Relaxed structures: amorphous Ca68Ti20La12

A learned potential made each cell by melting and quenching, and DFT then relaxed it at 0 K.

A cell of the glass, with its volume free (68 Ca, 12 La and 20 Ti atoms), relaxed in r2SCAN:
100
Lattice="15.5728 0 0 0 15.5728 0 0 0 15.5728" pbc="T T T"
Ca 7.25 6.406 0.001
Ca 5.407 13.879 0.078
La 0.875 13.454 0.288
Ca 1.633 2.094 0.413
Ca 7.186 10.541 0.635
Ca 13.301 2.734 0.81
Ca 9.202 2.573 1.008
Ca 12.893 14.436 0.964
Ca 9.061 14.258 1.343
Ca 3.59 5.759 1.364
Ca 13.382 7.905 1.535
Ca 3.412 11.202 1.834
Ca 10.905 11.042 2.078
Ca 9.358 7.675 2.792
Ca 14.931 11.481 2.782
Ca 2.99 14.715 2.986
Ca 0.126 4.688 3.055
Ca 6.918 4.595 3.325
Ca 1.36 8.366 3.429
Ca 15.032 0.802 3.461
Ca 3.597 2.703 3.501
Ca 5.592 8.609 3.526
Ca 6.836 0.829 3.675
Ca 11.19 0.952 3.828
Ca 11.638 4.873 3.757
Ca 6.322 12.617 3.94
Ca 12.28 13.044 4.73
Ca 12.318 8.771 5.055
Ca 3.641 5.993 5.37
Ca 9.086 10.491 5.463
La 3.012 11.546 5.804
La 0.334 14.048 5.909
Ca 1.331 2.675 6.212
Ca 7.555 6.668 6.236
Ca 15.028 6.356 6.262
Ca 8.944 14.358 6.274
Ca 9.181 2.827 6.415
Ca 15.014 10.676 6.397
La 4.009 15.235 6.512
Ca 13.383 3.038 6.671
Ca 5.356 3.127 6.967
La 5.761 10.324 7.179
La 12.674 15.386 7.539
Ca 11.223 6.165 7.563
Ca 2.037 8.371 7.659
Ti 0.442 0.064 8.143
Ca 11.877 11.696 8.181
Ti 2.118 13.434 8.463
Ti 14.727 13.25 8.812
Ti 2.643 1.534 8.868
Ca 8.906 8.757 8.909
Ti 4.929 13 8.882
Ca 2.577 4.831 8.993
Ca 6.891 0.479 9.078
Ti 3.339 10.816 9.134
Ti 0.194 2.462 9.29
La 13.979 8.613 9.279
Ti 0.761 11.05 9.267
Ca 8.255 12.273 9.393
Ca 5.122 7.64 9.475
Ca 7.525 4.855 9.592
Ca 10.806 3.04 9.848
La 14.336 5.345 9.753
Ti 3.823 15.033 9.936
La 13.648 0.988 10.216
Ca 10.096 15.05 10.372
Ti 5.645 11.06 10.464
Ti 1.222 0.305 10.703
Ti 0.76 13.193 10.864
Ti 14.441 11.281 11.153
Ti 3.407 12.528 11.219
Ca 4.822 2.276 11.33
Ca 11.139 10.398 11.404
Ti 5.87 13.699 11.425
Ca 10.623 6.574 11.462
La 1.501 7.579 11.455
La 13.095 13.676 11.69
Ti 3.842 9.818 11.831
Ti 1.278 10.598 12.007
Ca 1.398 3.323 12.172
La 7.209 8.874 12.366
Ca 13.251 3.857 12.79
Ca 4.664 5.669 12.779
Ca 13.7 8.021 12.933
Ca 8.486 3.844 13.022
Ti 5.477 11.538 13.141
Ca 7.436 0.335 13.185
Ca 3.153 15.093 13.24
Ca 8.784 12.518 13.302
Ti 0.333 12.656 13.382
Ca 14.977 0.421 13.629
Ca 11.109 0.855 13.729
Ti 2.969 11.72 13.869
Ca 13.139 11.378 14.58
Ca 10.2 8.921 14.683
Ca 4.167 8.726 14.776
Ca 0.302 5.711 14.955
Ca 0.721 9.646 15.1
Ca 11.126 5.537 15.35
Ca 5.449 2.573 15.542

A cell of the glass, with its volume free (68 Ca, 12 La and 20 Ti atoms), relaxed in r2SCAN:
100
Lattice="15.523 0 0 0 15.523 0 0 0 15.523" pbc="T T T"
La 14.456 4.276 0.055
La 1.357 6.332 0.123
Ti 8.06 5.513 0.251
Ca 0.44 13.795 0.559
Ca 12.209 1.19 0.827
Ti 5.896 3.929 0.806
Ca 6.926 11.933 1.089
La 9.068 15.115 1.346
Ca 2.768 3.234 1.539
Ca 0.61 10.092 1.471
Ca 3.72 15.349 1.744
Ti 6.541 1.382 1.827
Ti 8.6 3.321 1.8
La 6.988 7.933 1.964
Ca 12.537 13.144 2.023
Ca 10.214 9.9 2.214
Ca 3.997 6.433 2.33
Ca 13.935 7.26 2.35
Ca 3.521 11.868 2.568
Ca 15.511 1.292 2.722
Ti 7.116 5.176 2.896
Ca 10.158 6.048 2.929
Ca 12.709 3.724 3.599
Ca 6.389 14.349 4.082
Ca 5.193 3.135 4.219
Ca 9.118 1.599 4.345
Ca 0.947 4.925 4.366
Ca 0.357 13.306 4.407
Ca 2.287 9.016 4.523
Ca 13.328 10.315 4.489
Ca 6.296 10.451 4.631
Ca 12.503 0.187 4.662
Ca 9.853 12.678 4.79
Ca 2.873 0.663 5.387
Ca 5.335 6.704 5.55
Ca 9.026 8.316 5.828
Ca 13.16 6.728 6.138
Ca 8.401 4.528 6.225
Ca 3.674 12.707 6.357
Ca 15.242 2.008 6.687
Ca 6.402 1.112 6.994
Ca 13.049 13.258 7.135
Ca 11.792 3.25 7.298
Ca 0.388 10.662 7.373
Ca 1.518 7.075 7.546
Ca 7.309 12.598 7.637
Ca 9.918 15.501 7.64
Ca 3.314 4.001 7.903
Ca 11.408 10.217 7.916
Ca 4.529 9.501 7.991
Ca 0.9 14.289 8.345
Ca 10.557 6.502 9.017
Ca 6.665 6.618 8.994
La 14.779 4.457 9.485
Ca 3.834 0.617 9.57
Ca 13.976 8.107 9.59
Ca 13.164 0.408 9.76
Ca 8.19 9.805 9.906
Ca 6.266 3.4 10.191
Ti 3.651 7.027 10.182
Ca 4.071 12.498 10.332
Ca 7.214 15.132 10.311
Ca 10.486 13.008 10.512
Ca 9.889 2.771 10.689
Ti 1.137 6.345 10.679
Ca 14.144 11.791 10.657
La 0.997 2.209 10.796
La 1.806 9.469 10.786
Ti 3.147 4.612 11.241
Ca 5.226 9.279 11.958
Ca 11.267 9.394 11.959
Ca 12.631 5.45 12.073
La 1.43 14.301 12.075
Ti 5.261 6.059 12.167
Ca 8.562 6.133 12.283
Ti 4.193 2.367 12.403
Ca 7.113 12.64 12.725
Ti 2.75 6.814 12.751
Ti 4.646 15.252 12.842
Ti 6.753 1.316 12.862
Ca 13.515 2.087 12.889
Ti 0.832 4.725 12.9
Ca 9.841 0.151 13.281
Ca 14.922 7.867 13.261
La 1.069 11.333 13.46
Ti 6.298 3.993 13.563
Ca 13.312 13.997 13.555
Ti 3.61 4.555 14.059
La 1.573 1.534 14.233
Ca 7.995 8.949 14.278
La 3.811 12.998 14.285
Ca 10.124 12.174 14.608
La 10.359 3.834 14.676
Ti 5.013 1.659 14.849
Ti 5.57 6.35 14.824
Ti 6.529 15.04 15.048
Ca 13.243 10.48 15.11
Ti 7.735 2.069 15.21
Ca 11.27 7.27 15.15
Ca 3.912 9.236 15.247

A cell of the glass, with its volume free (68 Ca, 12 La and 20 Ti atoms), relaxed in r2SCAN:
100
Lattice="15.5269 0 0 0 15.5269 0 0 0 15.5269" pbc="T T T"
Ti 5.74 3.762 0.356
Ti 6.274 14.32 0.402
Ti 10.925 15.117 0.565
La 1.102 4.196 0.668
Ti 3.859 1.726 0.838
Ca 10.748 4.807 0.757
Ca 0.076 8.972 0.789
Ti 6.569 1.311 1.373
Ca 7.257 9.549 1.383
Ca 0.88 0.381 1.513
Ca 11.668 9.139 1.47
Ti 9.558 1.566 1.706
Ti 3.837 14.396 1.804
Ca 12.978 1.854 1.864
Ti 7.88 3.71 2.063
Ca 13.064 13.017 2.139
Ti 8.294 14.762 2.214
Ti 3.363 4.05 2.276
Ca 3.598 9.934 2.254
Ti 6.12 12.703 2.444
Ca 13.648 5.848 2.845
Ti 5.551 3.172 3.106
La 5.653 6.342 3.135
Ti 3.467 1.464 3.403
Ca 1.816 6.773 3.434
Ca 0.982 12.207 3.508
Ti 5.686 15.226 3.486
Ca 9.339 7.217 3.571
Ca 9.689 11.563 3.555
Ti 7.777 1.535 3.834
Ti 4.382 12.706 4.033
Ca 0.43 3.079 4.123
Ca 10.595 3.652 4.391
Ca 14.254 9.292 4.384
Ca 10.725 15.291 4.432
Ca 6.292 9.917 5.013
La 2.618 14.855 5.027
Ca 14.475 15.266 5.086
Ca 7.338 4.406 5.623
Ca 7.457 13.665 5.588
Ca 3.576 4.018 5.655
Ca 2.271 9.608 5.822
Ca 12.655 12.154 6.141
Ca 11.998 6.862 6.33
Ca 5.228 1.047 6.7
Ca 0.341 6.104 6.824
Ca 13.05 2.772 7.102
Ca 4.497 7.081 7.249
Ca 8.275 7.353 7.257
Ca 4.301 12.328 7.298
Ca 8.823 1.639 7.421
Ca 1.201 1.928 7.519
Ca 9.601 10.722 7.488
Ca 0.571 12.31 7.539
La 14.21 9.17 8.221
Ca 10.588 14.357 8.564
Ca 10.179 4.671 8.862
Ca 14.199 15.012 9.011
La 6.261 4.3 9.216
Ca 6.108 9.811 9.164
Ca 6.896 14.137 9.359
Ca 2.651 14.796 9.412
La 1.959 9.132 9.583
Ca 2.548 4.586 9.652
La 11.443 8.233 9.878
Ca 13.994 5.388 10.136
Ca 12.551 11.792 10.247
Ca 12.212 1.903 10.872
Ca 8.117 7.206 10.92
La 4.846 1.43 10.969
Ca 8.882 11.43 11.191
Ca 4.245 12.119 11.314
Ca 8.582 1.731 11.418
Ca 0.575 1.791 11.429
Ca 4.458 7.099 11.421
Ca 0.434 12.652 11.608
Ca 14.437 9.092 11.909
La 6.385 4.252 12.496
Ca 10.528 4.91 12.609
Ca 10.672 14.443 12.662
Ca 0.993 6.152 12.795
La 6.663 14.597 12.974
Ca 6.404 9.612 13.286
Ca 2.325 9.645 13.386
Ca 10.271 8.865 13.553
La 3.199 3.43 13.723
La 3.091 15.209 13.829
Ca 13.83 3.339 14
Ca 13.912 15.221 14.066
Ti 5.638 1.691 14.221
Ca 12.828 11.543 14.216
Ca 13.29 6.843 14.491
Ti 10.685 1.828 14.648
Ti 8.148 2.837 14.774
Ti 8.595 0.182 15.085
Ca 7.755 6.382 15.129
Ca 4.498 11.972 15.176
Ca 8.978 12.327 15.33
Ca 3.891 6.843 15.417
Ca 0.902 12.545 15.389

A cell of the glass, with its volume free (68 Ca, 12 La and 20 Ti atoms), relaxed in r2SCAN:
100
Lattice="15.5162 0 0 0 15.5162 0 0 0 15.5162" pbc="T T T"
La 0.084 4.55 0.012
Ca 2.879 13.18 0.046
Ca 6.317 14.322 0.082
Ca 15.096 11.697 0.241
La 2.942 2.034 0.375
Ca 15.425 0.085 0.745
La 4.253 4.872 1.194
Ca 11.736 10.355 1.274
Ca 12.707 2.77 1.479
Ca 12.512 6.468 1.659
Ti 7.496 4.862 1.901
Ti 9.174 2.706 1.99
Ca 8.682 8.25 2.212
Ca 2.277 10.101 2.213
Ti 5.788 2.754 2.585
Ca 9.02 12.446 2.56
Ca 12.097 14.637 2.605
La 1.562 5.996 2.735
Ca 5.074 7.91 3.044
La 7.848 0.288 3.085
Ca 5.527 11.879 3.136
Ca 3.817 15.228 3.056
Ti 9.714 5.064 3.283
La 0.495 2.383 3.618
Ca 14.409 9.09 3.578
Ti 3.28 2.901 3.701
Ca 0.451 13.075 3.664
Ti 7.891 3.249 4.226
Ti 4.858 4.683 4.487
Ti 7.437 5.936 4.509
Ca 11.325 2.477 4.715
La 14.265 5.212 4.693
Ca 11.922 11.625 5.002
Ti 5.472 1.943 5.071
Ca 11.055 7.535 5.201
Ti 2.055 4.81 5.385
Ca 1.724 8.178 5.591
Ca 8.122 10.289 5.694
Ca 13.843 15.152 5.947
Ti 9.135 4.724 6.099
Ca 3.285 11.634 6.071
Ca 6.415 14.189 6.117
La 9.992 14.439 6.262
Ca 2.509 15.513 6.407
Ti 8.658 1.965 6.531
Ti 3.683 3.109 6.497
Ti 6.636 4.084 6.597
Ca 5.025 7.277 6.601
Ca 15.006 11.3 7.118
Ca 15.498 2.901 7.158
Ti 6.183 1.856 7.833
Ca 11.679 4.663 7.772
Ca 14.356 7.27 7.76
Ca 8.441 7.134 8.19
Ti 12.269 13.261 8.227
La 11.21 1.134 8.426
Ca 11.46 9.957 8.357
Ca 1.988 5.471 8.604
Ti 8.203 0.467 8.737
Ti 8.457 3.299 8.686
Ca 5.762 10.541 8.671
Ca 2.331 9.169 9.125
Ca 8.994 12.556 9.27
Ca 5.41 4.989 9.379
Ca 5.234 14.445 9.354
Ca 14.731 0.024 9.556
Ca 2.828 1.948 9.663
Ti 13.592 12.472 9.886
Ca 1.766 12.81 9.9
Ca 13.968 3.731 10.402
Ca 14.604 9.362 10.702
Ca 11.566 6.925 10.767
Ca 6.538 2.15 11.104
Ca 11.6 14.451 11.294
Ca 8.175 9.357 11.427
Ca 10.278 2.66 11.647
Ca 4.693 8.002 11.657
Ca 8.183 5.524 11.796
Ca 0.796 6.317 11.953
Ca 11.633 10.784 12.055
Ca 5.36 12.003 12.169
Ca 8.043 14.704 12.182
Ti 14.637 12.141 12.262
Ca 0.922 2.481 12.719
Ca 3.921 0.03 12.811
La 0.199 14.319 12.827
Ca 4.031 4.425 12.927
Ca 1.959 10.588 12.953
Ca 13.15 1.521 13.623
La 12.926 5.101 13.652
Ca 10.322 7.92 14.239
Ca 14.293 8.479 14.445
Ca 8.837 11.666 14.432
Ca 12.349 13.381 14.56
Ca 6.67 6.862 14.746
Ca 6.78 2.55 14.919
Ca 2.641 7.593 14.998
Ca 9.86 0.409 15.232
La 9.929 4.361 15.285
Ca 5.475 10.223 15.338

A cell of the glass, with its volume free (68 Ca, 12 La and 20 Ti atoms), relaxed in r2SCAN:
100
Lattice="15.5079 0 0 0 15.5079 0 0 0 15.5079" pbc="T T T"
La 11.427 3.483 0.021
Ti 13.411 6.022 0.085
Ca 14.39 9.132 0.095
Ca 14.379 0.338 0.883
Ca 12.46 12.279 1.163
Ca 9.297 10.275 1.292
Ti 14.128 3.675 1.462
Ca 1.827 3.842 1.544
Ca 3.517 13.039 1.689
Ca 7.338 13.523 1.675
Ca 5.181 1.006 2.007
Ca 8.527 6.666 1.95
Ca 10.827 0.005 2.118
Ti 14.919 6.114 2.087
Ca 5.795 9.734 2.286
Ca 2.476 7.584 2.399
Ca 5.378 4.78 2.51
Ca 12.092 8.435 2.497
Ca 0.374 11.103 2.793
Ca 8.636 2.765 2.963
Ca 11.852 5.065 3.226
Ca 1.544 0.935 3.467
Ti 15.043 4.453 3.907
Ca 9.932 12.497 4.22
La 13.344 2.033 4.322
Ca 13.976 13.959 4.332
Ca 15.26 7.866 4.948
Ca 8.853 8.959 5.031
Ca 5.398 7.308 5.143
Ca 3.172 10.141 5.112
Ca 7.538 15.303 5.125
Ca 2.404 5.165 5.247
Ca 4.858 2.513 5.513
Ca 3.581 14.129 5.539
Ca 12.547 10.62 5.584
Ca 6.418 11.658 5.594
Ca 8.2 5.103 5.723
Ti 0.748 2.455 6.231
Ca 11.665 6.974 6.318
La 11.367 15.023 6.519
Ti 0.561 15.336 6.46
Ca 0.434 11.813 6.66
La 14.513 4.769 7
Ca 11.21 3.353 7.213
Ti 13.784 1.214 7.265
Ti 2.748 1.126 7.555
La 8.889 12.884 8.007
Ca 8.233 1.778 8.217
Ca 2.394 7.874 8.168
Ca 5.312 4.865 8.328
Ca 6.217 8.844 8.308
Ti 14.51 14.296 8.31
La 3.788 11.798 8.57
Ti 1.819 14.279 8.562
Ti 0.462 1.123 8.743
La 1.81 3.996 8.729
Ca 14.221 8.78 8.668
Ca 9.866 9.314 8.811
La 12.388 12.037 9.016
Ca 5.408 15.035 8.956
Ca 8.703 5.711 9.407
Ca 12.115 6.224 10.036
Ca 11.828 15.302 9.953
La 13.634 2.854 10.08
Ca 0.368 11.86 10.17
La 6.875 11.731 10.695
Ti 10.25 11.987 10.824
Ca 15.413 6.022 11.103
Ca 2.855 1.506 11.16
La 8.643 14.737 11.244
Ti 11.947 9.488 11.266
Ca 6.468 2.727 11.365
Ca 3.508 9.322 11.468
Ca 10.204 2.976 11.574
Ca 3.728 5.545 11.701
Ca 15.224 15.148 11.664
La 6.894 7.777 11.856
Ti 9.281 9.884 12.024
Ca 3.135 13.079 12.056
Ca 15.315 9.419 12.307
Ti 10.302 7.423 12.476
Ca 12.867 12.236 12.695
Ti 12.929 7.438 13.06
Ti 12.222 5.081 13.278
Ca 11.9 0.286 13.623
Ca 15.009 3.143 13.714
Ca 5.657 14.825 13.74
Ca 8.29 5.09 14
Ti 11.233 9.482 13.989
Ca 9.463 12.653 14.06
Ca 6.264 10.922 14.209
Ti 8.66 8.488 14.305
Ca 4.728 3.308 14.539
Ca 1.116 6.444 14.525
Ca 0.343 12.76 14.735
Ca 2.272 0.516 14.916
Ca 8.335 1.312 14.861
Ti 10.944 6.916 14.992
Ca 5.21 7.178 15.034
Ca 2.677 10.023 15.045

A cell of the glass, with its volume free (68 Ca, 12 La and 20 Ti atoms), relaxed in r2SCAN:
100
Lattice="15.543 0 0 0 15.543 0 0 0 15.543" pbc="T T T"
Ca 3.373 4.159 0.131
Ti 11.782 6.068 0.302
Ca 11.809 15.247 0.306
Ca 2.632 12.715 0.478
Ti 14.657 6.557 0.625
La 11.975 3.196 0.8
Ti 9.222 5.082 0.965
La 6.788 7.176 0.992
Ca 0.139 9.732 1.093
Ca 5.41 0.441 1.208
Ca 8.916 1.781 1.637
Ti 10.092 7.507 1.627
Ca 11.865 11.623 1.866
Ti 12.892 7.831 2.026
Ti 0.729 4.749 2.101
Ca 2.851 7.365 2.173
Ca 5.462 10.936 2.19
Ca 8.477 13.652 2.191
Ca 14.546 1.722 2.523
Ti 13.635 5.076 2.646
Ti 10.982 5.034 2.971
Ca 15.348 13.552 3.044
Ca 2.617 1.951 3.102
Ca 6.2 3.942 3.062
Ti 15.267 7.032 3.256
Ca 8.757 9.692 3.383
Ti 8.79 6.18 3.646
Ca 3.766 14.093 4.097
Ti 11.165 7.582 4.162
La 13.85 9.812 4.274
Ca 2.084 10.55 4.298
Ca 11.711 15.197 4.265
Ti 15.337 4.481 4.663
La 9.666 2.775 4.772
Ca 3.05 4.932 4.83
Ca 5.741 7.801 4.792
Ti 12.759 3.495 4.869
La 7.029 0.632 5.014
Ti 13.33 6.222 5.096
Ca 6.843 12.244 5.317
Ca 10.723 11.576 5.62
Ti 10.789 5.376 5.681
Ca 0.332 0.889 5.758
Ca 0.76 7.434 6.239
Ca 14.146 12.83 6.544
Ca 9.062 7.89 6.722
Ca 4.013 1.679 6.775
Ca 6.977 4.49 6.864
Ca 4.306 10.166 7.267
La 2.234 13.435 7.388
Ca 9.356 14.721 7.388
Ca 12.548 8.666 7.527
La 13.249 4.843 7.618
Ca 13.151 0.732 7.975
Ca 1.071 3.64 8.003
La 5.206 13.868 8.033
Ca 3.747 6.537 8.06
Ca 10.15 3.015 8.302
Ca 0.582 10.318 8.513
Ca 7.904 10.906 8.45
Ca 11.56 12.4 9.24
Ca 6.927 0.988 9.639
Ca 6.926 7.398 9.7
Ca 4.499 3.723 10.019
Ca 0.191 6.667 10.045
Ti 4.954 11.641 10.023
Ca 2.006 0.448 10.051
Ca 10.834 6.318 10.075
Ti 2.341 12.538 10.422
La 14.924 13.426 10.598
Ca 13.57 3.299 10.753
Ca 3.23 8.91 10.776
Ca 10.846 0.374 10.949
Ca 13.492 9.643 11.073
Ca 7.829 13.218 11.128
Ca 7.987 4.047 11.234
Ti 4.444 14.017 11.152
Ca 9.888 9.708 11.318
Ca 1.569 3.605 12.145
La 6.374 9.996 12.252
Ti 3.805 11.713 12.387
Ti 2.2 13.889 12.719
Ca 5.04 6.22 12.837
Ca 0.875 10.643 12.844
Ca 4.638 1.221 12.948
Ca 13.32 6.253 12.915
Ca 14.081 0.648 13.048
Ca 11.349 12.742 13.085
La 10.783 3.334 13.516
Ca 9.148 6.921 13.658
Ca 8.451 0.25 13.836
Ca 1.389 6.955 13.894
Ca 5.76 13.24 14.284
Ca 6.944 3.618 14.726
Ca 12.397 9.242 14.673
Ca 4.025 9.396 14.831
Ca 14.657 13.04 14.818
La 14.847 3.774 15.001
Ca 8.659 10.637 15.156
Ca 1.558 0.683 15.268
